Relaxed structures from a DFT study of a vacancy of W in free-standing monolayer 2H-WSe2

They can include metastable forms and reference structures, such as a clean host or a free molecule. Learned potentials proposed many of the starting structures, and made any amorphous part.

A slab (Se72W35, charge +2, net moment 2 μB), relaxed in r2SCAN+rVV10:
107
Lattice="19.7951 0 0 -9.8975 17.143 0 0 0 19" pbc="T T F"
Se 6.599 1.908 7.834
Se 9.897 1.91 7.828
Se 13.196 1.908 7.832
Se -1.652 4.812 7.812
Se 1.652 4.811 7.812
Se 4.952 4.761 7.834
Se 8.249 4.763 7.835
Se 11.546 4.763 7.834
Se 14.844 4.762 7.833
Se -3.304 7.627 7.833
Se 0 7.635 7.835
Se 3.304 7.627 7.834
Se 6.602 7.617 7.83
Se 9.898 7.618 7.835
Se 13.193 7.617 7.829
Se -4.945 10.469 7.834
Se -1.647 10.478 7.829
Se 1.647 10.478 7.829
Se 4.945 10.468 7.834
Se 8.25 10.474 7.834
Se 11.545 10.474 7.834
Se -6.556 13.307 7.812
Se -3.285 13.326 7.835
Se 0 13.331 7.829
Se 3.285 13.325 7.834
Se 6.557 13.306 7.811
Se -4.906 16.169 7.812
Se -1.641 16.191 7.833
Se 1.64 16.191 7.832
Se 4.906 16.169 7.809
Se 0 1.919 7.922
Se 3.275 1.891 7.853
Se 16.521 1.892 7.851
Se 9.898 13.36 7.851
Se -8.233 16.181 7.919
Se 8.231 16.179 7.914
W 6.606 0.002 9.501
W 9.898 0.01 9.5
W 13.189 0.002 9.498
W -1.649 2.949 9.5
W 1.649 2.949 9.502
W 4.945 2.855 9.502
W 8.25 2.856 9.501
W 11.545 2.856 9.5
W 14.851 2.855 9.499
W -3.304 5.72 9.5
W 0 5.727 9.501
W 3.305 5.72 9.501
W 6.598 5.717 9.501
W 9.898 5.715 9.501
W 13.197 5.717 9.5
W -1.653 8.581 9.5
W 1.653 8.581 9.501
W 4.957 8.567 9.501
W 8.245 8.571 9.501
W 11.55 8.571 9.501
W 14.838 8.567 9.501
W -6.596 11.422 9.501
W -3.293 11.421 9.501
W 0 11.429 9.5
W 3.293 11.421 9.5
W 6.596 11.422 9.501
W 9.898 11.434 9.501
W -8.168 14.241 9.5
W 8.169 14.241 9.499
W -4.938 14.28 9.501
W -1.64 14.285 9.501
W 1.64 14.285 9.5
W 4.939 14.28 9.499
W -6.52 17.097 9.503
W 6.52 17.097 9.499
Se 0 1.926 11.087
Se 16.52 1.891 11.149
Se 9.897 13.363 11.149
Se -8.232 16.184 11.083
Se 8.235 16.185 11.078
Se 3.276 1.892 11.151
Se 6.6 1.908 11.168
Se 9.898 1.909 11.172
Se 13.196 1.908 11.166
Se -1.652 4.811 11.19
Se 1.652 4.812 11.191
Se 4.952 4.762 11.169
Se 8.249 4.763 11.167
Se 11.546 4.763 11.166
Se 14.843 4.761 11.168
Se -3.304 7.627 11.168
Se 0 7.635 11.167
Se 3.304 7.627 11.168
Se 6.602 7.617 11.173
Se 9.898 7.618 11.167
Se 13.193 7.617 11.173
Se -4.944 10.469 11.168
Se -1.647 10.478 11.172
Se 1.647 10.478 11.172
Se 4.945 10.469 11.168
Se 8.25 10.475 11.169
Se 11.545 10.475 11.169
Se -6.557 13.307 11.191
Se -3.285 13.326 11.167
Se 0.001 13.331 11.172
Se 3.286 13.326 11.166
Se 6.558 13.308 11.189
Se -4.904 16.168 11.19
Se -1.64 16.191 11.168
Se 1.641 16.192 11.167
Se 4.905 16.169 11.187

A slab (Se72W35, charge +2), relaxed in r2SCAN+rVV10:
107
Lattice="19.7951 0 0 -9.8975 17.143 0 0 0 19" pbc="T T F"
Se 6.597 1.914 7.842
Se 9.906 1.909 7.827
Se 13.219 1.904 7.827
Se -1.632 4.804 7.844
Se 1.66 4.82 7.834
Se 4.959 4.766 7.843
Se 8.258 4.759 7.836
Se 11.562 4.756 7.834
Se 14.868 4.751 7.84
Se -3.3 7.624 7.841
Se -0.003 7.637 7.846
Se 3.302 7.63 7.838
Se 6.604 7.61 7.827
Se 9.906 7.607 7.831
Se 13.204 7.607 7.83
Se -4.955 10.475 7.834
Se -1.659 10.482 7.832
Se 1.635 10.477 7.827
Se 4.933 10.455 7.825
Se 8.246 10.454 7.82
Se 11.549 10.463 7.824
Se -6.581 13.331 7.801
Se -3.308 13.338 7.837
Se -0.017 13.334 7.825
Se 3.268 13.318 7.819
Se 6.524 13.257 7.775
Se 9.893 13.333 7.815
Se 8.185 16.065 7.805
Se -4.944 16.187 7.813
Se -1.659 16.199 7.835
Se 1.635 16.189 7.823
Se 4.915 16.16 7.795
Se 3.273 1.92 7.878
Se 16.567 1.876 7.858
Se 0.047 1.902 7.985
Se -8.335 16.252 7.978
W 8.144 14.198 9.44
W 6.583 0.008 9.505
W 9.895 0.008 9.496
W 11.562 2.848 9.497
W 14.879 2.838 9.5
W -1.597 2.926 9.522
W 4.953 2.866 9.518
W 8.26 2.853 9.503
W -3.295 5.721 9.514
W 0.013 5.74 9.524
W 3.318 5.735 9.513
W 6.609 5.718 9.505
W 9.911 5.707 9.5
W 13.212 5.706 9.503
W -1.657 8.588 9.508
W 1.651 8.588 9.507
W 4.96 8.565 9.5
W 8.25 8.561 9.495
W 11.556 8.564 9.497
W 14.839 8.569 9.503
W -3.307 11.431 9.5
W -0.01 11.435 9.499
W 3.285 11.42 9.493
W 6.59 11.402 9.487
W 9.892 11.421 9.482
W 13.183 11.439 9.494
W -8.207 14.242 9.488
W -4.971 14.299 9.5
W -1.655 14.292 9.499
W 1.632 14.284 9.491
W 4.932 14.262 9.475
W -6.539 17.131 9.512
W 3.295 17.136 9.485
W 6.564 17.063 9.477
W 1.675 2.992 9.56
Se -8.344 16.237 11.022
Se 8.272 16.151 11.015
Se 16.556 1.857 11.141
Se 9.872 13.349 11.122
Se 3.298 1.909 11.185
Se 6.611 1.909 11.175
Se 9.912 1.904 11.169
Se 13.217 1.892 11.159
Se 0.078 2.021 11.194
Se 14.859 4.743 11.172
Se -1.639 4.806 11.204
Se 4.968 4.775 11.18
Se 8.263 4.761 11.169
Se 11.56 4.752 11.166
Se 1.679 4.865 11.225
Se -3.305 7.633 11.176
Se 3.31 7.644 11.174
Se 6.609 7.619 11.173
Se 9.905 7.613 11.163
Se 13.198 7.61 11.172
Se -0.002 7.654 11.18
Se -4.961 10.481 11.164
Se -1.658 10.491 11.173
Se 1.641 10.489 11.172
Se 4.941 10.469 11.161
Se 8.25 10.466 11.157
Se 11.539 10.473 11.157
Se -6.592 13.332 11.186
Se -3.307 13.338 11.162
Se -0.009 13.338 11.167
Se 3.282 13.327 11.153
Se 6.553 13.296 11.166
Se -4.937 16.177 11.198
Se -1.651 16.196 11.165
Se 1.645 16.188 11.158
Se 4.92 16.155 11.156

A slab (Se72W35, charge +2, net moment 4 μB), relaxed in r2SCAN+rVV10:
107
Lattice="19.7951 0 0 -9.8975 17.143 0 0 0 19" pbc="T T F"
Se 6.588 1.901 7.827
Se 9.897 1.907 7.831
Se 13.206 1.901 7.827
Se -1.648 4.822 7.803
Se 1.647 4.822 7.803
Se 4.944 4.757 7.836
Se 8.248 4.755 7.833
Se 11.546 4.755 7.833
Se 14.85 4.757 7.836
Se -3.307 7.629 7.829
Se 0 7.644 7.837
Se 3.306 7.629 7.829
Se 6.597 7.613 7.829
Se 9.897 7.613 7.829
Se 13.198 7.612 7.829
Se -4.945 10.473 7.825
Se -1.648 10.482 7.829
Se 1.647 10.482 7.829
Se 4.945 10.474 7.826
Se 8.247 10.464 7.83
Se 11.547 10.464 7.83
Se -6.579 13.318 7.827
Se -3.294 13.326 7.828
Se 0 13.337 7.828
Se 3.293 13.326 7.828
Se 6.578 13.318 7.828
Se 9.897 13.319 7.823
Se -4.927 16.173 7.809
Se -1.648 16.19 7.835
Se 1.647 16.19 7.835
Se 4.925 16.173 7.81
Se 3.26 1.887 7.856
Se 16.534 1.887 7.856
Se 0 1.957 7.913
Se -8.275 16.189 7.911
Se 8.273 16.19 7.91
W 6.593 0.002 9.498
W 9.897 0.007 9.499
W 13.201 0.002 9.499
W 4.941 2.847 9.499
W 8.238 2.848 9.499
W 11.557 2.848 9.499
W 14.853 2.847 9.499
W -1.646 2.97 9.5
W 1.645 2.97 9.5
W -3.293 5.726 9.499
W 0 5.733 9.5
W 3.292 5.726 9.499
W 6.599 5.711 9.499
W 9.897 5.712 9.499
W 13.196 5.711 9.499
W -1.662 8.584 9.499
W 1.661 8.584 9.499
W 4.953 8.576 9.498
W 8.246 8.561 9.498
W 11.549 8.561 9.498
W 14.842 8.576 9.498
W -3.298 11.425 9.498
W 0 11.437 9.499
W 3.297 11.425 9.498
W 6.591 11.409 9.498
W 9.897 11.422 9.497
W 13.204 11.409 9.498
W 8.24 14.234 9.497
W 11.554 14.234 9.497
W -4.933 14.289 9.498
W -1.651 14.279 9.498
W 1.65 14.279 9.499
W 4.932 14.288 9.498
W -6.558 17.078 9.499
W 6.558 17.078 9.498
Se 3.261 1.887 11.143
Se 16.534 1.886 11.143
Se 0 1.961 11.091
Se -8.276 16.191 11.082
Se 8.277 16.191 11.081
Se 6.588 1.901 11.171
Se 9.897 1.907 11.167
Se 13.206 1.901 11.171
Se -1.649 4.823 11.197
Se 1.648 4.823 11.197
Se 4.945 4.757 11.162
Se 8.248 4.755 11.165
Se 11.546 4.755 11.165
Se 14.849 4.757 11.162
Se -3.307 7.63 11.169
Se 0 7.645 11.162
Se 3.307 7.63 11.168
Se 6.597 7.613 11.168
Se 9.897 7.614 11.167
Se 13.197 7.613 11.168
Se -4.946 10.474 11.171
Se -1.648 10.483 11.168
Se 1.647 10.483 11.168
Se 4.945 10.474 11.171
Se 8.247 10.464 11.165
Se 11.547 10.464 11.165
Se -6.58 13.318 11.168
Se -3.294 13.326 11.168
Se -0.001 13.337 11.169
Se 3.293 13.326 11.169
Se 6.579 13.318 11.168
Se 9.897 13.319 11.171
Se -4.927 16.172 11.187
Se -1.648 16.19 11.162
Se 1.647 16.19 11.162
Se 4.926 16.172 11.187

A slab (Se72W35, net moment 2 μB), relaxed in r2SCAN+rVV10:
107
Lattice="19.7951 0 0 -9.8975 17.143 0 0 0 19" pbc="T T F"
Se -6.573 13.295 7.746
Se 6.573 13.295 7.746
Se 9.898 13.276 7.735
Se 3.214 1.894 7.848
Se 6.57 1.905 7.792
Se 9.897 1.903 7.785
Se 13.223 1.905 7.791
Se 16.578 1.895 7.844
Se 4.93 4.748 7.803
Se 8.24 4.748 7.793
Se 11.555 4.749 7.793
Se 14.865 4.749 7.804
Se -1.645 4.817 7.822
Se 1.644 4.815 7.822
Se -3.298 7.633 7.796
Se 0 7.644 7.804
Se 3.298 7.633 7.795
Se 6.592 7.598 7.788
Se 9.898 7.594 7.784
Se 13.203 7.598 7.788
Se 8.24 10.441 7.771
Se 11.555 10.441 7.772
Se -4.943 10.464 7.776
Se -1.648 10.483 7.785
Se 1.648 10.484 7.785
Se 4.943 10.464 7.776
Se -3.294 13.329 7.774
Se 0 13.337 7.776
Se 3.294 13.329 7.773
Se -8.272 16.132 7.771
Se 8.27 16.129 7.765
Se -4.952 16.178 7.763
Se -1.653 16.193 7.78
Se 1.653 16.193 7.78
Se 4.953 16.179 7.762
Se -0.002 1.928 7.951
W 9.898 -0.001 9.446
W 8.246 8.549 9.447
W 11.549 8.549 9.447
W -3.302 11.429 9.445
W 0 11.441 9.45
W 3.302 11.43 9.445
W 6.594 11.41 9.436
W 9.897 11.397 9.426
W 13.201 11.41 9.436
W 8.243 14.215 9.393
W 11.553 14.213 9.395
W -4.952 14.277 9.431
W -1.65 14.286 9.442
W 1.65 14.286 9.442
W 4.952 14.277 9.43
W -6.613 17.07 9.446
W -3.311 17.138 9.444
W 3.311 17.138 9.443
W 6.615 17.072 9.444
W 4.921 2.843 9.47
W 8.239 2.843 9.454
W 11.556 2.843 9.453
W 14.874 2.842 9.468
W -1.605 2.957 9.525
W 1.602 2.959 9.531
W -3.308 5.746 9.475
W 3.308 5.746 9.474
W 6.589 5.7 9.46
W 9.897 5.697 9.454
W 13.205 5.7 9.46
W 0 5.768 9.494
W -1.653 8.595 9.464
W 1.652 8.595 9.463
W 4.953 8.574 9.454
W 14.842 8.574 9.455
Se -8.355 16.203 10.964
Se 8.36 16.208 10.959
Se 3.248 1.865 11.119
Se 6.584 1.89 11.119
Se 9.898 1.895 11.116
Se 13.211 1.889 11.119
Se 16.548 1.866 11.117
Se 8.246 4.747 11.119
Se 11.549 4.746 11.119
Se 4.944 4.751 11.133
Se 14.851 4.75 11.132
Se 6.599 7.609 11.119
Se 9.897 7.603 11.115
Se 13.195 7.609 11.12
Se -3.309 7.652 11.133
Se 0 7.674 11.143
Se 3.309 7.652 11.132
Se -4.953 10.481 11.114
Se -1.653 10.501 11.121
Se 1.653 10.501 11.12
Se 4.953 10.481 11.114
Se 8.248 10.459 11.102
Se 11.546 10.46 11.102
Se -6.602 13.323 11.098
Se -3.304 13.336 11.104
Se 0 13.344 11.112
Se 3.305 13.336 11.104
Se 6.603 13.324 11.097
Se 9.897 13.31 11.076
Se -4.953 16.164 11.111
Se -1.654 16.188 11.108
Se 1.655 16.188 11.107
Se 4.954 16.166 11.108
Se -1.665 4.857 11.172
Se 1.666 4.861 11.174
Se 0.001 2.119 11.265

A slab (Se72W35), relaxed in r2SCAN+rVV10:
107
Lattice="19.7951 0 0 -9.8975 17.143 0 0 0 19" pbc="T T F"
Se 8.237 10.468 7.743
Se 11.556 10.468 7.743
Se -6.523 13.28 7.713
Se 6.523 13.282 7.716
Se 9.897 13.357 7.693
Se -8.121 16.127 7.664
Se 8.137 16.132 7.681
Se 6.581 1.916 7.791
Se 9.896 1.914 7.782
Se 13.212 1.916 7.791
Se 4.932 4.753 7.808
Se 8.241 4.762 7.788
Se 11.552 4.762 7.788
Se 14.861 4.753 7.809
Se -3.29 7.611 7.799
Se -0.001 7.607 7.815
Se 3.289 7.611 7.799
Se 6.59 7.608 7.781
Se 9.897 7.613 7.771
Se 13.203 7.608 7.78
Se -4.927 10.453 7.764
Se -1.641 10.461 7.782
Se 1.641 10.462 7.783
Se 4.927 10.454 7.766
Se -3.27 13.319 7.759
Se 0 13.324 7.77
Se 3.271 13.32 7.76
Se -4.903 16.187 7.753
Se -1.637 16.191 7.771
Se 1.637 16.191 7.771
Se 4.908 16.189 7.755
Se 3.233 1.902 7.855
Se 16.558 1.902 7.857
Se -1.638 4.762 7.855
Se 1.635 4.76 7.855
Se -0.004 1.769 8.05
W -8.171 14.296 9.312
W 8.171 14.297 9.314
W 6.62 0 9.44
W 9.897 0.002 9.442
W 13.175 0 9.44
W 9.896 5.717 9.446
W -4.949 8.57 9.449
W 4.948 8.57 9.449
W 8.247 8.578 9.429
W 11.546 8.578 9.428
W -6.585 11.413 9.413
W -3.291 11.422 9.436
W 0 11.428 9.447
W 3.291 11.423 9.437
W 6.586 11.414 9.414
W 9.897 11.449 9.379
W -4.924 14.273 9.409
W -1.64 14.282 9.436
W 1.64 14.282 9.436
W 4.924 14.274 9.411
W -6.555 17.086 9.441
W 4.936 2.851 9.477
W 8.244 2.857 9.452
W 11.548 2.857 9.451
W 14.856 2.852 9.478
W -3.309 5.73 9.485
W -0.001 5.736 9.516
W 3.307 5.729 9.484
W 6.595 5.714 9.458
W 13.198 5.714 9.457
W -1.649 8.576 9.467
W 1.649 8.576 9.468
W 6.554 17.09 9.45
W -1.614 2.9 9.566
W 1.609 2.899 9.569
Se -8.286 16.23 10.942
Se 9.898 13.42 10.967
Se 8.279 16.234 10.952
Se 3.288 1.862 11.142
Se 6.603 1.895 11.121
Se 9.896 1.904 11.114
Se 13.189 1.895 11.121
Se 16.503 1.867 11.145
Se 4.957 4.761 11.139
Se 8.252 4.765 11.116
Se 11.541 4.765 11.116
Se 14.835 4.762 11.139
Se -3.311 7.643 11.135
Se 3.31 7.643 11.135
Se 6.61 7.631 11.111
Se 9.897 7.634 11.098
Se 13.184 7.631 11.11
Se -4.953 10.483 11.1
Se -1.652 10.489 11.118
Se 1.651 10.489 11.118
Se 4.952 10.483 11.101
Se 8.264 10.505 11.072
Se 11.531 10.505 11.071
Se -6.598 13.337 11.055
Se -3.295 13.329 11.095
Se 0 13.334 11.108
Se 3.294 13.33 11.096
Se 6.599 13.339 11.057
Se -4.907 16.159 11.099
Se -1.64 16.184 11.107
Se 1.639 16.184 11.107
Se 4.903 16.159 11.101
Se -1.671 4.828 11.189
Se 1.67 4.829 11.189
Se -0.001 7.655 11.153
Se 0 2.094 11.336

A slab (Se72W35, net moment 4 μB), relaxed in r2SCAN+rVV10:
107
Lattice="19.7951 0 0 -9.8975 17.143 0 0 0 19" pbc="T T F"
Se 3.302 1.908 7.84
Se 6.605 1.906 7.837
Se 9.905 1.905 7.833
Se 13.214 1.9 7.835
Se -1.64 4.81 7.815
Se 1.656 4.806 7.819
Se 4.954 4.768 7.836
Se 8.255 4.761 7.835
Se 11.557 4.757 7.838
Se 14.86 4.75 7.836
Se -3.301 7.628 7.837
Se 0.002 7.639 7.835
Se 3.303 7.63 7.832
Se 6.602 7.617 7.835
Se 9.903 7.614 7.836
Se 13.201 7.613 7.834
Se -4.951 10.478 7.835
Se -1.654 10.483 7.833
Se 1.643 10.48 7.833
Se 4.941 10.467 7.831
Se 8.245 10.468 7.835
Se 11.549 10.47 7.837
Se -6.591 13.333 7.824
Se -3.301 13.335 7.838
Se -0.008 13.333 7.832
Se 3.282 13.322 7.833
Se 6.563 13.305 7.815
Se 9.898 13.329 7.838
Se -4.945 16.184 7.824
Se -1.652 16.192 7.834
Se 1.641 16.188 7.835
Se 4.912 16.159 7.811
Se 0.022 1.91 7.926
Se 16.554 1.872 7.867
Se -8.3 16.221 7.918
Se 8.248 16.163 7.913
W 3.337 0.003 9.502
W 9.894 0.002 9.5
W 11.559 2.849 9.5
W 14.869 2.844 9.5
W -1.602 2.947 9.501
W 1.69 2.934 9.503
W 4.955 2.863 9.501
W 8.257 2.856 9.5
W -3.294 5.72 9.501
W 0.002 5.737 9.501
W 3.305 5.734 9.501
W 6.605 5.715 9.501
W 9.904 5.711 9.5
W 13.21 5.709 9.501
W -4.952 8.574 9.501
W -1.65 8.584 9.501
W 1.654 8.582 9.501
W 4.95 8.571 9.501
W 8.251 8.566 9.5
W 11.553 8.564 9.501
W -6.596 11.43 9.501
W -3.301 11.429 9.501
W -0.006 11.432 9.5
W 3.293 11.42 9.5
W 6.584 11.414 9.5
W 9.896 11.421 9.5
W 8.201 14.213 9.498
W -4.953 14.289 9.501
W -1.65 14.288 9.5
W 1.639 14.281 9.5
W 4.93 14.273 9.499
W 11.564 14.252 9.501
W -3.299 17.141 9.5
W 3.297 17.136 9.499
W 6.544 17.057 9.499
Se 0.024 1.918 11.087
Se 16.553 1.871 11.133
Se -8.3 16.222 11.084
Se 8.254 16.17 11.074
Se 3.303 1.908 11.163
Se 6.605 1.906 11.164
Se 9.905 1.904 11.166
Se 13.214 1.899 11.164
Se 14.859 4.75 11.165
Se -1.64 4.809 11.189
Se 1.657 4.808 11.185
Se 4.955 4.769 11.166
Se 8.255 4.76 11.165
Se 11.557 4.757 11.163
Se -3.301 7.628 11.165
Se 0.002 7.64 11.167
Se 3.303 7.631 11.17
Se 6.603 7.617 11.166
Se 9.902 7.614 11.165
Se 13.201 7.613 11.167
Se -4.951 10.478 11.167
Se -1.653 10.483 11.169
Se 1.644 10.48 11.168
Se 4.941 10.468 11.169
Se 8.245 10.469 11.165
Se 11.549 10.471 11.164
Se -6.591 13.333 11.178
Se -3.301 13.335 11.164
Se -0.007 13.334 11.168
Se 3.283 13.322 11.165
Se 6.563 13.307 11.182
Se 9.896 13.331 11.161
Se -4.944 16.184 11.178
Se -1.651 16.192 11.166
Se 1.642 16.188 11.163
Se 4.913 16.159 11.186

A slab (Se72W35, charge +1, net moment 3 μB), relaxed in r2SCAN+rVV10:
107
Lattice="19.7951 0 0 -9.8975 17.143 0 0 0 19" pbc="T T F"
Se 6.592 1.904 7.828
Se 9.898 1.905 7.827
Se 13.204 1.903 7.831
Se -1.65 4.823 7.812
Se 1.651 4.824 7.81
Se 4.947 4.756 7.831
Se 8.248 4.758 7.831
Se 11.549 4.757 7.832
Se 14.85 4.755 7.834
Se -3.305 7.631 7.832
Se 0 7.643 7.833
Se 3.304 7.631 7.831
Se 6.6 7.612 7.828
Se 9.898 7.61 7.83
Se 13.196 7.612 7.829
Se -4.947 10.471 7.828
Se -1.65 10.482 7.828
Se 1.649 10.482 7.828
Se 4.946 10.47 7.827
Se 8.245 10.462 7.831
Se 11.549 10.463 7.831
Se -6.579 13.314 7.817
Se -3.294 13.326 7.829
Se -0.001 13.332 7.826
Se 3.292 13.326 7.83
Se 6.577 13.313 7.818
Se 9.897 13.314 7.825
Se -4.924 16.169 7.808
Se -1.647 16.19 7.83
Se 1.646 16.189 7.831
Se 4.924 16.169 7.813
Se 0 1.946 7.926
Se 3.257 1.888 7.855
Se 16.536 1.886 7.858
Se -8.266 16.182 7.904
Se 8.268 16.182 7.911
W 6.596 0 9.494
W 9.897 0.004 9.495
W 13.197 -0.001 9.497
W 4.939 2.85 9.496
W 14.857 2.847 9.499
W 8.246 2.851 9.495
W 11.549 2.85 9.496
W -1.644 2.966 9.503
W 1.642 2.969 9.502
W -3.303 5.727 9.5
W 0.001 5.739 9.501
W 3.304 5.727 9.498
W 6.595 5.711 9.496
W 9.898 5.709 9.497
W 13.201 5.711 9.498
W -1.654 8.586 9.498
W 1.654 8.585 9.498
W 4.955 8.571 9.497
W 8.248 8.56 9.497
W 11.548 8.561 9.497
W 14.84 8.572 9.498
W -6.593 11.418 9.497
W -3.299 11.424 9.496
W -0.001 11.432 9.496
W 3.298 11.423 9.497
W 6.592 11.415 9.496
W 9.897 11.415 9.496
W 8.229 14.224 9.494
W 11.565 14.224 9.492
W -4.943 14.282 9.494
W -1.646 14.282 9.495
W 1.644 14.282 9.496
W 4.94 14.28 9.496
W -6.553 17.08 9.495
W 6.554 17.08 9.5
Se 3.262 1.886 11.14
Se 16.533 1.886 11.144
Se 0.003 1.968 11.101
Se -8.277 16.194 11.066
Se 8.28 16.194 11.065
Se 6.592 1.903 11.162
Se 9.897 1.904 11.164
Se 13.201 1.902 11.164
Se -1.652 4.826 11.192
Se 1.654 4.827 11.192
Se 4.949 4.756 11.162
Se 8.248 4.757 11.161
Se 11.548 4.757 11.162
Se 14.848 4.755 11.164
Se -3.306 7.633 11.166
Se 0 7.646 11.165
Se 3.306 7.632 11.165
Se 6.6 7.612 11.165
Se 9.898 7.61 11.164
Se 13.195 7.613 11.166
Se -4.947 10.473 11.166
Se -1.65 10.484 11.166
Se 1.649 10.483 11.166
Se 4.946 10.471 11.166
Se 8.245 10.463 11.162
Se 11.549 10.464 11.163
Se -6.581 13.318 11.173
Se -3.294 13.328 11.161
Se -0.001 13.333 11.165
Se 3.291 13.326 11.163
Se 6.579 13.315 11.173
Se 9.898 13.319 11.164
Se -4.923 16.169 11.179
Se -1.648 16.19 11.159
Se 1.645 16.189 11.16
Se 4.921 16.167 11.182

A slab (Se72W35, charge +1, net moment 1 μB), relaxed in r2SCAN+rVV10:
107
Lattice="19.7951 0 0 -9.8975 17.143 0 0 0 19" pbc="T T F"
Se 0.008 2.075 7.744
Se -1.663 4.832 7.83
Se 1.667 4.839 7.827
Se 3.272 1.876 7.866
Se 6.597 1.896 7.873
Se 9.9 1.901 7.876
Se 13.202 1.894 7.876
Se 16.528 1.874 7.873
Se 4.952 4.758 7.86
Se 8.251 4.755 7.873
Se 11.548 4.754 7.874
Se 14.845 4.755 7.862
Se -3.307 7.642 7.863
Se 3.308 7.643 7.862
Se 6.604 7.617 7.872
Se 9.899 7.615 7.88
Se 13.193 7.616 7.873
Se 0 7.658 7.853
Se -4.95 10.477 7.883
Se -1.65 10.492 7.873
Se 1.65 10.492 7.873
Se 4.95 10.477 7.882
Se 8.254 10.475 7.891
Se 11.542 10.476 7.893
Se -6.581 13.319 7.888
Se -3.295 13.332 7.888
Se 0 13.339 7.88
Se 3.295 13.332 7.889
Se 6.583 13.321 7.892
Se 9.895 13.361 7.94
Se -4.927 16.165 7.876
Se -1.645 16.189 7.883
Se 1.647 16.188 7.884
Se 4.927 16.165 7.883
Se -8.309 16.204 8.031
Se 8.303 16.206 8.028
W 6.601 -0.002 9.549
W 9.898 0.003 9.549
W 14.864 2.848 9.529
W -1.613 2.926 9.478
W 1.616 2.93 9.467
W 4.934 2.85 9.524
W 8.246 2.851 9.54
W 11.552 2.85 9.542
W -3.309 5.735 9.522
W 0.001 5.749 9.504
W 3.311 5.736 9.522
W 6.596 5.709 9.535
W 9.899 5.706 9.541
W 13.202 5.708 9.536
W -1.651 8.586 9.532
W 1.651 8.586 9.532
W 4.954 8.569 9.54
W 8.247 8.563 9.548
W 11.55 8.563 9.548
W 14.842 8.569 9.541
W -3.296 11.426 9.549
W 0 11.434 9.545
W 3.296 11.426 9.549
W -6.566 17.094 9.547
W 6.573 17.09 9.549
W 6.596 11.413 9.558
W 9.897 11.423 9.57
W 13.2 11.416 9.559
W -8.187 14.241 9.596
W 8.186 14.243 9.608
W -4.943 14.277 9.561
W -1.644 14.286 9.551
W 1.644 14.286 9.552
W 4.941 14.275 9.565
W 3.296 17.141 9.553
Se 0.001 1.89 11.055
Se 3.242 1.902 11.156
Se 6.583 1.91 11.203
Se 9.898 1.909 11.211
Se 13.213 1.909 11.207
Se 16.556 1.898 11.161
Se -1.645 4.798 11.174
Se 1.647 4.795 11.172
Se 4.94 4.754 11.193
Se 8.245 4.757 11.204
Se 11.552 4.757 11.205
Se 14.858 4.754 11.195
Se -3.297 7.625 11.2
Se 0.001 7.631 11.193
Se 3.298 7.625 11.2
Se 6.596 7.605 11.209
Se 9.898 7.605 11.211
Se 13.201 7.605 11.21
Se -4.94 10.461 11.217
Se -1.646 10.475 11.211
Se 1.645 10.475 11.211
Se 4.94 10.46 11.216
Se 8.244 10.456 11.225
Se 11.551 10.457 11.225
Se -3.286 13.326 11.22
Se -0.001 13.332 11.219
Se 3.284 13.324 11.223
Se 9.899 13.326 11.244
Se -8.223 16.144 11.212
Se 8.22 16.127 11.23
Se -4.926 16.179 11.234
Se -1.645 16.193 11.216
Se 1.644 16.192 11.218
Se 4.928 16.177 11.236
Se -6.551 13.293 11.255
Se 6.548 13.284 11.256

A slab (Se72W35, charge +1, net moment 1 μB), relaxed in HSE06:
107
Lattice="19.7233 0 0 -9.8616 17.0809 0 0 0 19" pbc="T T F"
Se 0.007 2.092 7.732
Se -1.659 4.824 7.829
Se 1.662 4.83 7.828
Se 3.262 1.866 7.874
Se 6.573 1.888 7.883
Se 9.863 1.894 7.887
Se 13.152 1.887 7.884
Se 16.465 1.867 7.876
Se 4.934 4.742 7.868
Se 8.22 4.739 7.883
Se 11.505 4.738 7.884
Se 14.79 4.741 7.869
Se -3.297 7.618 7.872
Se 0 7.636 7.86
Se 3.296 7.618 7.872
Se 6.58 7.591 7.884
Se 9.863 7.589 7.892
Se 13.144 7.59 7.884
Se -4.934 10.442 7.895
Se 4.932 10.441 7.894
Se 8.224 10.439 7.906
Se 11.499 10.44 7.908
Se -1.646 10.456 7.884
Se 1.644 10.456 7.884
Se -6.558 13.273 7.903
Se -3.284 13.284 7.903
Se -0.001 13.291 7.892
Se 3.282 13.284 7.901
Se 6.56 13.275 7.905
Se -4.907 16.102 7.887
Se -1.64 16.13 7.895
Se 1.64 16.129 7.896
Se 4.903 16.103 7.89
Se 9.86 13.314 7.964
Se 8.272 16.15 8.041
Se -8.287 16.149 8.061
W 4.916 2.841 9.529
W 8.215 2.841 9.547
W 11.51 2.841 9.548
W 14.809 2.839 9.53
W -1.609 2.925 9.471
W 1.61 2.929 9.462
W -3.296 5.715 9.525
W 0.001 5.731 9.504
W 3.297 5.716 9.526
W 6.571 5.688 9.541
W 9.862 5.686 9.548
W 13.153 5.688 9.541
W 4.935 8.539 9.547
W 14.788 8.539 9.548
W -1.646 8.556 9.538
W 1.645 8.556 9.538
W 6.544 17.024 9.548
W 9.862 0.003 9.556
W 8.216 8.533 9.557
W 11.508 8.532 9.558
W -3.285 11.384 9.559
W -0.001 11.393 9.553
W 3.284 11.384 9.558
W 6.57 11.373 9.569
W 9.86 11.38 9.584
W 13.153 11.376 9.571
W -8.152 14.184 9.616
W -4.926 14.226 9.574
W -1.638 14.235 9.561
W 1.638 14.234 9.561
W 4.922 14.223 9.573
W 8.151 14.19 9.623
W -6.535 17.027 9.555
W -3.286 17.078 9.558
W 3.284 17.078 9.559
Se -0.001 1.872 11.031
Se 3.225 1.898 11.151
Se 6.558 1.905 11.206
Se 9.862 1.903 11.214
Se 13.166 1.904 11.208
Se 16.499 1.893 11.153
Se 4.92 4.738 11.194
Se 8.214 4.74 11.206
Se 11.511 4.74 11.207
Se 14.806 4.737 11.194
Se -1.637 4.781 11.171
Se 1.638 4.778 11.17
Se -3.285 7.596 11.202
Se 0 7.603 11.193
Se 3.285 7.597 11.202
Se 6.571 7.577 11.212
Se 9.862 7.577 11.216
Se 13.153 7.576 11.213
Se -4.921 10.421 11.224
Se -1.639 10.436 11.216
Se 1.639 10.437 11.215
Se 4.92 10.421 11.222
Se 8.211 10.417 11.232
Se 11.511 10.417 11.233
Se -3.272 13.277 11.227
Se -0.001 13.283 11.224
Se 3.271 13.276 11.227
Se -8.187 16.082 11.224
Se -4.906 16.12 11.244
Se -1.639 16.135 11.222
Se 1.638 16.134 11.222
Se 4.911 16.12 11.241
Se 8.189 16.067 11.233
Se -6.521 13.24 11.268
Se 6.518 13.233 11.265
Se 9.862 13.274 11.257
